Relaxed structures: Pm-3m YMg(100) on Fm-3m TiC(100)

5 cells of YMg(100) on 8 of TiC(100), with [02-1] along [001]; the film is strained by +1.8% and +1.8% in the plane and −1.9% along its normal. The learned potential PET-MAD placed the film on the substrate, for up to three pairs of terminations. DFT then relaxed up to 6 Å on each side of the interface, with the rest of the substrate held and the rest of the film rigid, and the same atoms of each slab alone.

The interface (48 C, 20 Mg, 48 Ti and 20 Y atoms), relaxed in r2SCAN+rVV10:
136
Lattice="6.1178 6.1178 0 -6.1178 6.1178 0 0 0 40.32" pbc="T T F"
C -0.001 0 7.03
C -3.06 3.059 7.03
C -0.001 3.059 7.03
C 3.058 3.059 7.03
C -3.06 6.118 7.03
C -0.001 6.118 7.03
C 3.058 6.118 7.03
C -0.001 9.177 7.03
Ti -1.531 1.53 7.131
Ti 1.528 1.53 7.131
Ti -4.59 4.589 7.131
Ti -1.531 4.589 7.131
Ti 1.528 4.589 7.131
Ti 4.587 4.589 7.131
Ti -1.531 7.648 7.131
Ti 1.528 7.648 7.131
Ti -0.001 0.002 9.22
C 1.528 1.529 9.204
Ti -3.06 3.061 9.22
Ti -0.001 3.061 9.22
Ti 3.058 3.061 9.22
C -1.531 4.588 9.204
C 1.528 4.588 9.204
C 4.587 4.588 9.204
Ti -3.06 6.12 9.22
Ti -0.001 6.12 9.22
Ti 3.058 6.12 9.22
C -1.531 7.647 9.204
C 1.528 7.647 9.204
C 4.587 7.647 9.204
Ti -0.001 9.178 9.22
C 1.528 10.706 9.204
C 0 -0.001 11.357
Ti -1.53 1.532 11.364
Ti 1.528 1.532 11.364
C -3.059 3.058 11.357
C 0 3.058 11.357
C 3.059 3.058 11.357
Ti -4.589 4.591 11.364
Ti -1.53 4.591 11.364
Ti 1.528 4.591 11.364
Ti 4.587 4.591 11.364
C -3.059 6.117 11.357
C 0 6.117 11.357
C 3.058 6.117 11.357
Ti -1.53 7.65 11.364
Ti 1.528 7.649 11.364
C 0 9.176 11.357
C 1.522 1.537 13.524
Ti -0.004 3.067 13.502
Ti 3.056 3.075 13.502
C -4.585 4.586 13.528
C -1.524 4.594 13.531
C 1.527 4.599 13.539
C 4.585 4.596 13.539
Ti -3.057 6.12 13.486
Ti 0.009 6.127 13.508
Ti 3.055 6.125 13.518
Ti 6.108 6.121 13.505
C 4.584 7.647 13.537
C -1.525 7.66 13.528
C 1.535 7.65 13.539
Ti 0.005 9.18 13.502
Ti 3.06 9.171 13.509
Ti 1.513 1.542 15.6
Ti -4.576 4.587 15.619
Ti -1.521 4.6 15.623
C -3.054 6.138 15.629
Ti -1.519 7.675 15.612
C -3.038 3.069 15.715
C -0.009 3.069 15.7
C 3.041 3.071 15.69
Ti 1.52 4.615 15.659
Ti 4.58 4.598 15.651
C -0.006 6.144 15.723
Ti 4.582 7.642 15.662
Ti 1.542 7.651 15.671
C 0.007 9.191 15.703
C 0.004 12.222 15.697
C 3.057 6.12 15.751
Ti -3.057 6.178 17.586
Ti 2.997 3.041 17.705
Ti -0.012 3.052 17.722
Ti -6.066 6.081 17.725
Ti 0.023 9.2 17.729
Ti -3.008 3.091 17.767
Ti -0.049 6.192 17.782
C 1.502 1.51 17.899
Ti 3.054 6.102 17.853
C -1.506 1.518 17.97
C -4.509 4.599 17.975
C 1.499 4.58 17.997
C -1.525 4.661 18.034
C -1.572 7.711 17.955
C 1.53 7.68 17.971
C -1.519 10.7 18.018
Y -3.023 5.45 20.128
Y -1.762 9.745 20.247
Y -0.896 1.161 20.27
Y 0.788 4.608 20.3
Y 1.69 8.128 20.314
Mg 1.878 2.069 22.1
Mg -0.742 7.008 22.124
Mg -1.909 3.405 22.246
Mg 3.064 5.886 22.214
Mg 0.596 10.834 22.169
Y 0.602 4.608 23.941
Y -1.861 9.518 23.939
Y -0.626 0.981 23.981
Y -3.089 5.839 23.991
Y 1.753 8.298 23.968
Mg 1.804 2.179 25.785
Mg -1.867 3.403 25.785
Mg 3.027 5.85 25.785
Mg -0.644 7.073 25.785
Mg 0.58 10.744 25.785
Y -0.644 0.956 27.649
Y 0.58 4.626 27.649
Y -3.091 5.85 27.649
Y 1.804 8.297 27.649
Y -1.867 9.52 27.649
Mg 1.805 2.178 29.479
Mg -1.866 3.402 29.479
Mg 3.028 5.849 29.479
Mg -0.642 7.072 29.479
Mg 0.581 10.743 29.479
Y -0.644 0.954 31.352
Y 0.579 4.624 31.352
Y -3.091 5.848 31.352
Y 1.803 8.295 31.352
Y -1.868 9.518 31.352
Mg 1.805 2.175 33.243
Mg -1.866 3.398 33.243
Mg 3.029 5.846 33.243
Mg -0.642 7.069 33.243
Mg 0.582 10.74 33.243

The strained slab of Pm-3m YMg(100) alone (20 Mg and 20 Y atoms), relaxed in r2SCAN+rVV10:
40
Lattice="6.1178 6.1178 0 -6.1178 6.1178 0 0 0 26.88" pbc="T T F"
Y -0.625 1.032 7.022
Y 0.599 4.703 7.022
Y -3.074 5.925 7.022
Y 1.821 8.372 7.024
Y -1.849 9.595 7.021
Mg 1.822 2.255 8.779
Mg -1.848 3.479 8.777
Mg 3.047 5.924 8.779
Mg -0.627 7.149 8.779
Mg 0.596 10.82 8.779
Y -0.626 1.032 10.612
Y 0.598 4.703 10.612
Y -3.074 5.924 10.612
Y 1.822 8.372 10.611
Y -1.849 9.596 10.613
Mg 1.821 2.255 12.458
Mg -1.85 3.478 12.458
Mg 3.044 5.925 12.458
Mg -0.626 7.149 12.458
Mg 0.597 10.819 12.458
Y -0.626 1.031 14.323
Y 0.597 4.702 14.323
Y -3.074 5.925 14.323
Y 1.821 8.372 14.323
Y -1.85 9.596 14.323
Mg 1.822 2.254 16.152
Mg -1.849 3.477 16.152
Mg 3.046 5.924 16.152
Mg -0.625 7.148 16.152
Mg 0.599 10.819 16.152
Y -0.627 1.029 18.026
Y 0.596 4.7 18.026
Y -3.074 5.923 18.026
Y 1.82 8.37 18.026
Y -1.851 9.594 18.026
Mg 1.822 2.25 19.916
Mg -1.848 3.474 19.916
Mg 3.046 5.921 19.916
Mg -0.625 7.145 19.916
Mg 0.599 10.815 19.916

The interface (48 C, 20 Mg, 48 Ti and 20 Y atoms), relaxed in r2SCAN+rVV10:
136
Lattice="6.1178 6.1178 0 -6.1178 6.1178 0 0 0 40.32" pbc="T T F"
C -0.001 0 7.352
C -3.06 3.059 7.352
C -0.001 3.059 7.352
C 3.058 3.059 7.352
C -3.06 6.118 7.352
C -0.001 6.118 7.352
C 3.058 6.118 7.352
C -0.001 9.177 7.352
Ti -1.531 1.53 7.453
Ti 1.528 1.53 7.453
Ti -4.59 4.589 7.453
Ti -1.531 4.589 7.453
Ti 1.528 4.589 7.453
Ti 4.587 4.589 7.453
Ti -1.531 7.648 7.453
Ti 1.528 7.648 7.453
Ti -0.001 0.002 9.542
C 1.528 1.529 9.525
Ti -3.06 3.061 9.542
Ti -0.001 3.061 9.542
Ti 3.058 3.061 9.542
C -1.531 4.588 9.525
C 1.528 4.588 9.525
C 4.587 4.588 9.525
Ti -3.06 6.12 9.542
Ti -0.001 6.12 9.542
Ti 3.058 6.12 9.542
C -1.531 7.647 9.525
C 1.528 7.647 9.525
C 4.587 7.647 9.525
Ti -0.001 9.178 9.542
C 1.528 10.706 9.525
C 0 -0.001 11.678
Ti -1.53 1.532 11.686
Ti 1.528 1.532 11.686
C -3.059 3.058 11.678
C 0 3.058 11.678
C 3.059 3.058 11.678
Ti -4.589 4.591 11.686
Ti -1.53 4.591 11.686
Ti 1.528 4.591 11.686
Ti 4.587 4.591 11.686
C -3.059 6.117 11.678
C 0 6.117 11.678
C 3.058 6.117 11.678
Ti -1.53 7.65 11.686
Ti 1.528 7.649 11.686
C 0 9.176 11.678
C 1.527 1.531 13.84
Ti -3.062 3.062 13.835
Ti -0.004 3.06 13.83
Ti 3.059 3.061 13.834
C -1.535 4.586 13.842
C 1.532 4.59 13.847
Ti -3.062 6.118 13.834
Ti 0 6.122 13.835
Ti 3.06 6.122 13.832
Ti 6.115 6.116 13.83
C -1.529 7.651 13.841
C 1.531 7.652 13.848
Ti 0.001 9.181 13.832
C -4.59 4.591 13.861
C 4.593 4.593 13.857
C 4.585 7.646 13.865
Ti 1.518 1.525 15.965
C -3.058 3.059 16.041
C -0.01 3.058 16.011
C 3.062 3.069 16.007
Ti -1.537 4.589 15.973
Ti 1.53 4.593 15.966
Ti 4.591 4.599 15.973
C -3.066 6.115 16.003
C 0.004 6.121 16.002
C 3.067 6.124 16.031
C 6.106 6.116 16.048
Ti 4.586 7.645 15.965
Ti -1.525 7.654 15.967
Ti 1.539 7.655 15.982
C 0.002 9.19 16.029
Ti 1.525 10.707 15.978
Ti -3.062 6.13 18.05
C 1.532 1.541 18.098
Ti -3.056 3.068 18.126
Ti -0.008 3.063 18.055
Ti 0.002 6.124 18.053
Ti 3.056 6.109 18.088
Ti 6.112 6.12 18.126
C -1.525 7.65 18.13
Ti -3.059 9.174 18.056
Ti 0.006 9.185 18.085
C -1.533 4.6 18.16
C 1.532 4.576 18.173
C 1.527 7.643 18.172
C -4.586 4.598 18.33
C -1.528 1.531 18.41
C 4.584 4.585 18.352
Mg -4.466 7.58 20.185
Mg 1.188 4.339 20.337
Mg -1.693 4.945 20.305
Mg 1.744 7.356 20.317
Mg -1.3 7.855 20.274
Y 4.203 4.771 20.841
Y 1.42 10.465 20.84
Y -1.32 1.94 20.939
Y 0.048 6.135 22.595
Y -3.079 6.944 22.642
Mg -0.792 9.025 23.447
Mg -2.234 4.091 23.506
Mg 1.426 3.441 23.607
Mg 2.878 7.206 23.609
Mg 0.055 12.15 23.561
Y -0.969 2.278 25.72
Y 3.925 4.725 25.72
Y 0.254 5.948 25.72
Y -3.416 7.172 25.72
Y 1.478 9.619 25.72
Mg 1.478 3.501 27.584
Mg -2.193 4.725 27.584
Mg -5.863 5.948 27.584
Mg 2.702 7.172 27.584
Mg -0.969 8.396 27.584
Y -0.972 2.279 29.44
Y 3.922 4.726 29.44
Y 0.252 5.95 29.44
Y -3.419 7.174 29.44
Y 1.475 9.621 29.44
Mg 1.48 3.504 31.296
Mg -2.191 4.727 31.296
Mg -5.862 5.951 31.296
Mg 2.703 7.174 31.296
Mg -0.968 8.398 31.296
Y -0.969 2.277 33.072
Y 3.925 4.725 33.072
Y 0.255 5.948 33.072
Y -3.416 7.172 33.072
Y 1.478 9.619 33.072

The strained slab of Pm-3m YMg(100) alone (20 Mg and 20 Y atoms), relaxed in r2SCAN+rVV10:
40
Lattice="6.1178 6.1178 0 -6.1178 6.1178 0 0 0 26.88" pbc="T T F"
Mg 1.471 3.501 6.929
Mg -2.2 4.725 6.929
Mg -5.87 5.948 6.929
Mg 2.694 7.172 6.929
Mg -0.976 8.395 6.929
Y -0.977 2.278 8.879
Y 3.918 4.725 8.879
Y 0.247 5.949 8.879
Y -3.424 7.172 8.879
Y 1.471 9.619 8.879
Mg 1.47 3.502 10.735
Mg -2.2 4.725 10.735
Mg -5.871 5.949 10.735
Mg 2.694 7.173 10.735
Mg -0.977 8.396 10.735
Y -0.977 2.279 12.561
Y 3.917 4.726 12.561
Y 0.247 5.949 12.561
Y -3.424 7.173 12.561
Y 1.47 9.62 12.561
Mg 1.47 3.502 14.425
Mg -2.201 4.726 14.425
Mg -5.871 5.949 14.425
Mg 2.694 7.173 14.425
Mg -0.977 8.396 14.425
Y -0.98 2.28 16.281
Y 3.914 4.727 16.281
Y 0.244 5.951 16.281
Y -3.427 7.175 16.281
Y 1.467 9.622 16.281
Mg 1.472 3.505 18.137
Mg -2.199 4.728 18.137
Mg -5.87 5.952 18.137
Mg 2.695 7.175 18.137
Mg -0.976 8.399 18.137
Y -0.977 2.278 19.913
Y 3.917 4.725 19.913
Y 0.247 5.949 19.913
Y -3.424 7.172 19.913
Y 1.47 9.62 19.913
